Relaxed structures from a DFT study of Bi on Rh's site at the 1/2⟨110⟩ 60° dislocation in Rh (Fm-3m)

They can include metastable forms and reference structures, such as a clean host or a free molecule. Learned potentials proposed many of the starting structures, and made any amorphous part.

The defect in the dipole's cell (BiRh629), relaxed in PBEsol with the first 426 atoms held:
630
Lattice="40.6923 0 -0.6684 1.2043 26.2167 0.6924 0 0 8.0214" pbc="T T T"
Rh 39.639 9.877 -0.299
Rh 22.783 5.244 -0.15
Rh 38.204 7.618 -0.202
Rh 35.098 9.699 -0.171
Rh 36.579 11.949 -0.233
Rh 33.828 0.95 -0.06
Rh 30.61 3.037 -0.112
Rh 35.337 3.162 -0.056
Rh 27.461 5.187 -0.125
Rh 32.133 5.243 -0.098
Rh 36.815 5.379 -0.078
Rh 24.398 7.395 -0.107
Rh 29.011 7.377 -0.102
Rh 19.806 7.525 -0.113
Rh 33.62 7.463 -0.122
Rh 25.966 9.565 -0.075
Rh 30.534 9.587 -0.102
Rh 21.406 9.667 -0.066
Rh 32.038 11.811 -0.119
Rh 38.6 1.124 0.007
Rh 40.088 3.338 0.003
Rh 2.021 7.829 0.24
Rh 0.868 5.543 0.703
Rh 36.815 22.917 0.705
Rh 38.303 25.131 0.701
Rh 2.701 1.299 0.774
Rh 40.088 20.876 0.786
Rh 41.566 23.092 0.764
Rh 7.524 1.367 0.937
Rh 4.237 3.482 0.891
Rh 40.325 14.306 0.942
Rh 38.699 18.637 0.91
Rh 12.33 1.321 1.006
Rh 9.119 3.534 1.036
Rh 40.47 7.722 1.049
Rh 38.845 12.043 1.031
Rh 37.264 16.377 1.008
Rh 13.991 3.427 1.091
Rh 5.761 5.64 1.101
Rh 37.373 9.78 1.11
Rh 35.793 14.118 1.095
Rh 25.124 5.201 1.198
Rh 29.797 5.202 1.227
Rh 20.435 5.313 1.179
Rh 34.471 5.305 1.249
Rh 15.682 5.508 1.171
Rh 10.679 5.668 1.161
Rh 22.096 7.448 1.227
Rh 26.704 7.371 1.234
Rh 31.317 7.41 1.23
Rh 35.918 7.533 1.186
Rh 17.535 7.624 1.223
Rh 13.092 7.872 1.235
Rh 32.817 9.634 1.207
Rh 34.31 11.87 1.167
Rh 36.211 1.033 1.312
Rh 32.972 3.09 1.255
Rh 37.709 3.246 1.306
Rh 39.172 5.462 1.281
Rh 8.712 7.89 1.279
Rh 23.683 9.601 1.267
Rh 28.251 9.561 1.252
Rh 19.139 9.757 1.275
Rh 14.644 9.988 1.295
Rh 10.167 10.113 1.344
Rh 16.198 12.118 1.341
Rh 4.257 7.856 1.431
Rh 5.706 10.07 1.444
Rh 7.198 12.293 1.428
Rh 11.697 12.292 1.371
Rh 13.247 14.443 1.402
Rh 8.709 14.504 1.432
Rh 14.805 16.59 1.442
Rh 2.382 25.305 1.436
Rh 2.685 12.212 1.54
Rh 4.172 14.444 1.496
Rh 1.112 16.556 1.548
Rh 5.676 16.668 1.478
Rh 10.244 16.691 1.451
Rh 2.59 18.792 1.498
Rh 7.199 18.879 1.478
Rh 11.812 18.861 1.483
Rh 4.077 21.012 1.474
Rh 13.427 21.012 1.526
Rh 8.749 21.069 1.501
Rh 5.6 23.218 1.488
Rh 7.151 25.407 1.544
Rh 1.209 9.975 1.613
Rh 15.054 23.141 1.586
Rh 10.326 23.24 1.551
Rh 11.919 25.398 1.622
Rh 35.906 25.035 1.999
Rh 0.304 1.219 2.051
Rh 1.797 3.434 2.077
Rh 37.731 20.793 2.1
Rh 39.194 23.009 2.075
Rh 40.692 25.222 2.07
Rh 5.11 1.342 2.204
Rh 40.986 18.722 2.196
Rh 9.931 1.367 2.315
Rh 6.673 3.512 2.323
Rh 3.327 5.594 2.303
Rh 41.111 12.137 2.288
Rh 39.531 16.474 2.272
Rh 36.434 18.532 2.334
Rh 14.732 1.227 2.363
Rh 16.392 3.313 2.441
Rh 11.568 3.517 2.406
Rh 39.639 9.877 2.374
Rh 36.579 11.949 2.441
Rh 38.059 14.212 2.351
Rh 22.783 5.244 2.524
Rh 27.461 5.187 2.549
Rh 18.073 5.403 2.511
Rh 13.223 5.612 2.504
Rh 8.193 5.663 2.482
Rh 38.204 7.618 2.472
Rh 35.098 9.699 2.502
Rh 33.828 0.95 2.613
Rh 30.61 3.037 2.562
Rh 35.337 3.162 2.617
Rh 32.133 5.243 2.576
Rh 36.815 5.379 2.596
Rh 24.398 7.395 2.567
Rh 29.011 7.377 2.572
Rh 19.806 7.525 2.561
Rh 33.62 7.463 2.552
Rh 15.296 7.746 2.563
Rh 10.905 7.923 2.589
Rh 25.966 9.565 2.599
Rh 30.534 9.587 2.572
Rh 21.406 9.667 2.608
Rh 16.886 9.868 2.619
Rh 32.038 11.811 2.554
Rh 38.6 1.124 2.681
Rh 40.088 3.338 2.677
Rh 6.492 7.859 2.666
Rh 7.936 10.096 2.723
Rh 12.404 10.082 2.652
Rh 18.446 12.002 2.666
Rh 13.949 12.223 2.691
Rh 9.446 12.31 2.731
Rh 15.511 14.36 2.73
Rh 4.946 12.263 2.812
Rh 6.442 14.485 2.795
Rh 10.978 14.492 2.751
Rh 3.393 16.621 2.843
Rh 7.96 16.694 2.798
Rh 12.528 16.655 2.783
Rh 4.893 18.845 2.82
Rh 14.114 18.809 2.823
Rh 9.506 18.885 2.816
Rh 1.739 20.95 2.801
Rh 6.413 21.054 2.822
Rh 3.238 23.165 2.794
Rh 4.764 25.371 2.82
Rh 2.021 7.829 2.913
Rh 3.464 10.04 2.855
Rh 1.901 14.385 2.884
Rh 11.086 21.055 2.852
Rh 7.963 23.243 2.859
Rh 12.687 23.206 2.908
Rh 9.538 25.418 2.928
Rh 14.3 25.339 2.979
Rh 2.701 1.299 3.447
Rh 0.868 5.543 3.376
Rh 36.815 22.917 3.379
Rh 41.566 23.092 3.438
Rh 38.303 25.131 3.375
Rh 40.088 20.876 3.459
Rh 7.524 1.367 3.611
Rh 4.237 3.482 3.565
Rh 40.325 14.306 3.616
Rh 38.699 18.637 3.584
Rh 12.33 1.321 3.679
Rh 9.119 3.534 3.71
Rh 40.47 7.722 3.722
Rh 38.845 12.043 3.705
Rh 37.264 16.377 3.682
Rh 13.991 3.427 3.765
Rh 15.682 5.508 3.845
Rh 5.761 5.64 3.775
Rh 10.679 5.668 3.835
Rh 37.373 9.78 3.784
Rh 34.31 11.87 3.84
Rh 35.793 14.118 3.769
Rh 32.972 3.09 3.929
Rh 25.124 5.201 3.871
Rh 29.797 5.202 3.901
Rh 20.435 5.313 3.852
Rh 34.471 5.305 3.923
Rh 22.096 7.448 3.901
Rh 26.704 7.371 3.908
Rh 31.317 7.41 3.904
Rh 35.918 7.533 3.86
Rh 17.535 7.624 3.897
Rh 13.092 7.872 3.909
Rh 23.683 9.601 3.941
Rh 28.251 9.561 3.926
Rh 32.817 9.634 3.881
Rh 19.139 9.757 3.949
Rh 36.211 1.033 3.985
Rh 37.709 3.246 3.98
Rh 39.172 5.462 3.955
Rh 8.712 7.89 3.953
Rh 14.644 9.988 3.969
Rh 10.167 10.113 4.018
Rh 16.198 12.118 4.015
Rh 11.697 12.292 4.044
Rh 4.257 7.856 4.105
Rh 5.706 10.07 4.117
Rh 7.198 12.293 4.102
Rh 13.247 14.443 4.076
Rh 8.709 14.504 4.106
Rh 14.805 16.59 4.116
Rh 10.244 16.691 4.125
Rh 4.077 21.012 4.148
Rh 2.382 25.305 4.11
Rh 2.685 12.212 4.213
Rh 4.172 14.444 4.17
Rh 1.112 16.556 4.222
Rh 5.676 16.668 4.152
Rh 2.59 18.792 4.172
Rh 7.199 18.879 4.152
Rh 11.812 18.861 4.156
Rh 13.427 21.012 4.2
Rh 8.749 21.069 4.175
Rh 5.6 23.218 4.161
Rh 10.326 23.24 4.225
Rh 7.151 25.407 4.217
Rh 1.209 9.975 4.286
Rh 15.054 23.141 4.26
Rh 11.919 25.398 4.295
Rh 0.304 1.219 4.725
Rh 39.194 23.009 4.749
Rh 35.906 25.035 4.672
Rh 40.692 25.222 4.744
Rh 1.797 3.434 4.751
Rh 37.731 20.793 4.774
Rh 5.11 1.342 4.877
Rh 39.531 16.474 4.946
Rh 40.986 18.722 4.87
Rh 14.732 1.227 5.036
Rh 9.931 1.367 4.989
Rh 6.672 3.512 4.996
Rh 3.327 5.594 4.977
Rh 39.639 9.877 5.048
Rh 41.111 12.137 4.962
Rh 38.059 14.212 5.025
Rh 36.434 18.532 5.008
Rh 16.392 3.313 5.115
Rh 11.568 3.517 5.079
Rh 38.204 7.618 5.146
Rh 36.579 11.949 5.114
Rh 30.61 3.037 5.236
Rh 22.783 5.244 5.198
Rh 27.461 5.187 5.223
Rh 32.133 5.243 5.25
Rh 18.073 5.403 5.184
Rh 13.223 5.612 5.177
Rh 8.193 5.663 5.156
Rh 24.398 7.395 5.241
Rh 29.011 7.377 5.246
Rh 19.806 7.525 5.234
Rh 33.62 7.463 5.226
Rh 15.296 7.746 5.237
Rh 30.534 9.587 5.246
Rh 35.098 9.699 5.176
Rh 32.038 11.811 5.228
Rh 33.828 0.95 5.287
Rh 35.337 3.162 5.291
Rh 40.088 3.338 5.35
Rh 36.815 5.379 5.27
Rh 6.492 7.859 5.34
Rh 10.905 7.923 5.263
Rh 25.966 9.565 5.272
Rh 21.406 9.667 5.282
Rh 16.886 9.868 5.293
Rh 12.404 10.082 5.325
Rh 18.446 12.002 5.34
Rh 38.6 1.124 5.354
Rh 7.936 10.096 5.397
Rh 13.949 12.223 5.365
Rh 9.446 12.31 5.404
Rh 15.511 14.36 5.403
Rh 10.978 14.492 5.425
Rh 3.464 10.04 5.529
Rh 4.946 12.263 5.486
Rh 6.442 14.485 5.469
Rh 3.393 16.621 5.517
Rh 7.96 16.694 5.472
Rh 12.528 16.655 5.456
Rh 4.893 18.845 5.494
Rh 14.114 18.809 5.497
Rh 9.506 18.885 5.49
Rh 1.739 20.95 5.475
Rh 6.413 21.054 5.496
Rh 11.086 21.055 5.526
Rh 3.238 23.165 5.468
Rh 7.963 23.243 5.533
Rh 4.764 25.371 5.494
Rh 2.021 7.829 5.587
Rh 1.901 14.385 5.557
Rh 12.687 23.206 5.582
Rh 9.538 25.418 5.602
Rh 14.3 25.339 5.653
Rh 0.868 5.543 6.05
Rh 38.303 25.131 6.049
Rh 2.701 1.299 6.121
Rh 40.088 20.876 6.133
Rh 36.815 22.917 6.052
Rh 41.566 23.092 6.112
Rh 4.237 3.482 6.239
Rh 7.524 1.367 6.284
Rh 40.325 14.306 6.29
Rh 38.699 18.637 6.258
Rh 12.33 1.321 6.353
Rh 13.991 3.427 6.438
Rh 9.119 3.534 6.383
Rh 5.761 5.64 6.449
Rh 40.47 7.722 6.396
Rh 38.845 12.043 6.378
Rh 35.793 14.118 6.442
Rh 37.264 16.377 6.356
Rh 25.124 5.201 6.545
Rh 20.435 5.313 6.526
Rh 15.682 5.508 6.518
Rh 10.679 5.668 6.509
Rh 35.918 7.533 6.533
Rh 37.373 9.78 6.457
Rh 34.31 11.87 6.514
Rh 32.972 3.09 6.603
Rh 29.797 5.202 6.575
Rh 34.471 5.305 6.596
Rh 39.172 5.462 6.629
Rh 22.096 7.448 6.574
Rh 26.704 7.371 6.581
Rh 31.317 7.41 6.577
Rh 17.535 7.624 6.571
Rh 8.712 7.89 6.627
Rh 13.092 7.872 6.583
Rh 23.683 9.601 6.614
Rh 28.251 9.561 6.599
Rh 32.817 9.634 6.554
Rh 19.139 9.757 6.622
Rh 14.644 9.988 6.643
Rh 36.211 1.033 6.659
Rh 37.709 3.246 6.654
Rh 10.167 10.113 6.691
Rh 16.198 12.118 6.689
Rh 11.697 12.292 6.718
Rh 4.257 7.856 6.778
Rh 5.706 10.071 6.791
Rh 7.198 12.293 6.775
Rh 4.172 14.444 6.843
Rh 13.247 14.443 6.75
Rh 8.709 14.504 6.78
Rh 14.805 16.59 6.79
Rh 5.676 16.668 6.826
Rh 10.244 16.691 6.799
Rh 2.59 18.792 6.846
Rh 7.199 18.879 6.826
Rh 11.812 18.861 6.83
Rh 4.077 21.012 6.821
Rh 8.749 21.069 6.848
Rh 5.6 23.218 6.835
Rh 2.382 25.305 6.784
Rh 2.685 12.212 6.887
Rh 1.112 16.556 6.895
Rh 13.427 21.012 6.874
Rh 15.054 23.141 6.934
Rh 10.326 23.24 6.898
Rh 7.151 25.407 6.891
Rh 1.209 9.975 6.96
Rh 11.919 25.398 6.969
Rh 35.906 25.035 7.346
Rh 0.304 1.219 7.398
Rh 1.797 3.434 7.424
Rh 37.731 20.793 7.447
Rh 39.194 23.009 7.422
Rh 40.692 25.222 7.417
Rh 40.986 18.722 7.544
Rh 5.11 1.342 7.551
Rh 41.111 12.137 7.635
Rh 39.531 16.474 7.62
Rh 14.732 1.227 7.71
Rh 9.931 1.367 7.662
Rh 6.672 3.512 7.67
Rh 3.327 5.594 7.651
Rh 38.059 14.212 7.698
Rh 36.434 18.532 7.681
Rh 16.392 3.313 7.788
Rh 11.568 3.517 7.753
Rh 8.193 5.663 7.829
Rh 18.073 5.403 7.858
Rh 13.223 5.612 7.851
Rh 15.296 7.746 7.911
Rh 10.905 7.924 7.936
Rh 6.492 7.859 8.014
Rh 16.886 9.868 7.967
Rh 12.404 10.082 7.999
Rh 18.446 12.002 8.014
Rh 13.949 12.223 8.038
Rh 7.936 10.096 8.07
Rh 9.446 12.31 8.078
Rh 15.511 14.36 8.078
Rh 6.442 14.485 8.143
Rh 10.978 14.492 8.1
Rh 7.96 16.694 8.146
Rh 12.528 16.655 8.131
Rh 1.739 20.95 8.149
Rh 3.238 23.165 8.142
Rh 3.464 10.04 8.202
Rh 4.946 12.263 8.16
Rh 1.901 14.385 8.232
Rh 3.393 16.621 8.191
Rh 4.893 18.845 8.168
Rh 14.114 18.809 8.171
Rh 9.506 18.885 8.164
Rh 6.413 21.054 8.171
Rh 11.086 21.055 8.2
Rh 7.963 23.243 8.207
Rh 4.764 25.371 8.168
Rh 12.687 23.206 8.256
Rh 14.3 25.339 8.327
Rh 9.538 25.418 8.276
Rh 19.517 1.017 -0.281
Rh 24.286 0.859 -0.239
Rh 29.063 0.853 -0.163
Rh 25.885 3.015 -0.172
Rh 21.155 3.119 -0.209
Rh 33.529 14.04 -0.165
Rh 27.504 11.742 -0.057
Rh 29.018 13.951 -0.054
Rh 22.962 11.81 -0.028
Rh 24.514 13.952 0.004
Rh 26.053 16.111 0.028
Rh 27.541 18.334 0.082
Rh 23.136 18.375 0.133
Bi 25.495 20.61 0.212
Rh 30.479 20.611 0.289
Rh 22.2 22.843 0.286
Rh 27.185 22.771 0.364
Rh 23.867 24.951 0.375
Rh 31.989 22.776 0.5
Rh 28.728 24.914 0.456
Rh 33.515 24.96 0.606
Rh 35.347 20.712 0.675
Rh 17.126 1.122 1.041
Rh 26.671 0.838 1.13
Rh 21.903 0.928 1.073
Rh 23.524 3.051 1.144
Rh 18.779 3.21 1.115
Rh 34.193 18.426 1.131
Rh 31.45 0.889 1.232
Rh 28.248 3.014 1.193
Rh 31.269 13.988 1.236
Rh 32.752 16.21 1.189
Rh 25.233 11.757 1.297
Rh 29.771 11.766 1.254
Rh 20.699 11.895 1.319
Rh 26.77 13.924 1.316
Rh 28.28 16.14 1.326
Rh 22.26 14.027 1.357
Rh 17.765 14.255 1.383
Rh 23.806 16.15 1.394
Rh 19.328 16.393 1.429
Rh 29.737 18.381 1.375
Rh 25.328 18.26 1.46
Rh 20.928 18.524 1.485
Rh 16.405 18.73 1.488
Rh 18.109 20.855 1.54
Rh 22.808 20.634 1.562
Rh 28.122 20.585 1.602
Rh 19.798 22.955 1.609
Rh 24.577 22.796 1.692
Rh 26.28 24.89 1.745
Rh 21.464 25.042 1.69
Rh 16.682 25.251 1.659
Rh 32.904 20.662 1.766
Rh 29.567 22.754 1.751
Rh 31.114 24.921 1.859
Rh 34.42 22.825 1.976
Rh 24.29 0.86 2.435
Rh 19.515 1.02 2.392
Rh 35.005 16.279 2.435
Rh 29.059 0.849 2.513
Rh 25.885 3.015 2.502
Rh 21.154 3.12 2.466
Rh 33.529 14.04 2.508
Rh 27.505 11.741 2.617
Rh 22.962 11.81 2.646
Rh 29.018 13.951 2.621
Rh 30.512 16.175 2.602
Rh 31.965 18.388 2.606
Rh 24.513 13.949 2.677
Rh 20.014 14.142 2.708
Rh 26.055 16.099 2.703
Rh 21.571 16.273 2.752
Rh 17.073 16.499 2.774
Rh 23.14 18.386 2.811
Rh 27.514 18.355 2.762
Rh 18.678 18.633 2.824
Rh 25.492 20.578 2.927
Rh 20.457 20.756 2.893
Rh 15.761 20.942 2.873
Rh 17.417 23.056 2.935
Rh 30.493 20.616 2.969
Rh 27.089 22.709 3.027
Rh 22.185 22.842 2.967
Rh 19.07 25.149 3.009
Rh 28.688 24.885 3.127
Rh 23.861 24.958 3.061
Rh 31.991 22.782 3.174
Rh 35.348 20.712 3.35
Rh 33.514 24.96 3.28
Rh 21.906 0.923 3.746
Rh 17.125 1.123 3.715
Rh 26.672 0.834 3.802
Rh 23.522 3.053 3.818
Rh 18.778 3.21 3.789
Rh 34.195 18.425 3.804
Rh 31.447 0.887 3.905
Rh 28.246 3.012 3.867
Rh 29.772 11.764 3.927
Rh 31.269 13.986 3.909
Rh 32.752 16.209 3.863
Rh 25.234 11.756 3.97
Rh 20.699 11.896 3.993
Rh 26.769 13.93 3.992
Rh 22.26 14.033 4.031
Rh 28.285 16.147 3.995
Rh 29.734 18.386 4.045
Rh 17.766 14.256 4.057
Rh 23.811 16.16 4.067
Rh 19.329 16.392 4.103
Rh 25.329 18.291 4.12
Rh 20.927 18.52 4.157
Rh 16.405 18.73 4.162
Rh 28.045 20.584 4.247
Rh 22.932 20.65 4.22
Rh 18.112 20.856 4.214
Rh 24.622 22.738 4.326
Rh 19.795 22.958 4.283
Rh 16.682 25.251 4.333
Rh 32.898 20.662 4.438
Rh 29.55 22.74 4.42
Rh 26.276 24.882 4.421
Rh 21.457 25.046 4.362
Rh 31.103 24.915 4.53
Rh 34.423 22.824 4.649
Rh 24.291 0.86 5.108
Rh 19.515 1.019 5.068
Rh 21.154 3.121 5.137
Rh 35.005 16.279 5.109
Rh 29.057 0.848 5.185
Rh 25.885 3.016 5.175
Rh 33.529 14.04 5.183
Rh 27.504 11.742 5.289
Rh 22.962 11.81 5.319
Rh 29.018 13.954 5.293
Rh 30.512 16.174 5.274
Rh 31.966 18.386 5.277
Rh 24.512 13.949 5.351
Rh 20.013 14.142 5.382
Rh 26.057 16.099 5.367
Rh 21.57 16.272 5.426
Rh 17.073 16.499 5.448
Rh 27.514 18.355 5.436
Rh 23.137 18.387 5.48
Rh 18.678 18.633 5.498
Rh 25.506 20.552 5.528
Rh 20.459 20.755 5.541
Rh 15.762 20.942 5.544
Rh 30.498 20.611 5.633
Rh 22.192 22.844 5.626
Rh 17.417 23.055 5.61
Rh 27.085 22.704 5.705
Rh 23.857 24.962 5.713
Rh 19.07 25.148 5.684
Rh 31.994 22.78 5.848
Rh 28.685 24.882 5.8
Rh 35.35 20.712 6.023
Rh 33.516 24.96 5.952
Rh 21.902 0.93 6.422
Rh 17.126 1.122 6.389
Rh 26.669 0.837 6.475
Rh 28.247 3.013 6.54
Rh 23.523 3.051 6.492
Rh 18.779 3.211 6.463
Rh 32.752 16.21 6.538
Rh 34.193 18.426 6.479
Rh 31.451 0.889 6.579
Rh 25.233 11.756 6.645
Rh 29.771 11.766 6.601
Rh 31.269 13.987 6.583
Rh 20.698 11.895 6.666
Rh 26.77 13.924 6.665
Rh 22.259 14.027 6.705
Rh 17.765 14.254 6.731
Rh 23.805 16.149 6.74
Rh 28.281 16.143 6.668
Rh 29.739 18.38 6.712
Rh 19.328 16.393 6.776
Rh 25.326 18.239 6.764
Rh 20.927 18.525 6.831
Rh 16.405 18.73 6.836
Rh 22.802 20.629 6.879
Rh 28.11 20.577 6.901
Rh 18.109 20.856 6.888
Rh 24.577 22.796 6.972
Rh 19.798 22.955 6.956
Rh 21.464 25.042 7.035
Rh 16.681 25.251 7.006
Rh 32.903 20.661 7.113
Rh 29.573 22.75 7.09
Rh 26.276 24.888 7.094
Rh 31.117 24.92 7.202
Rh 34.419 22.824 7.323
Rh 35.005 16.279 7.783
Rh 30.511 16.173 7.949
Rh 31.963 18.39 7.954
Rh 20.013 14.143 8.056
Rh 21.566 16.265 8.099
Rh 17.074 16.5 8.122
Rh 18.68 18.635 8.172
Rh 20.466 20.758 8.228
Rh 15.766 20.943 8.219
Rh 17.42 23.056 8.283
Rh 19.07 25.148 8.357
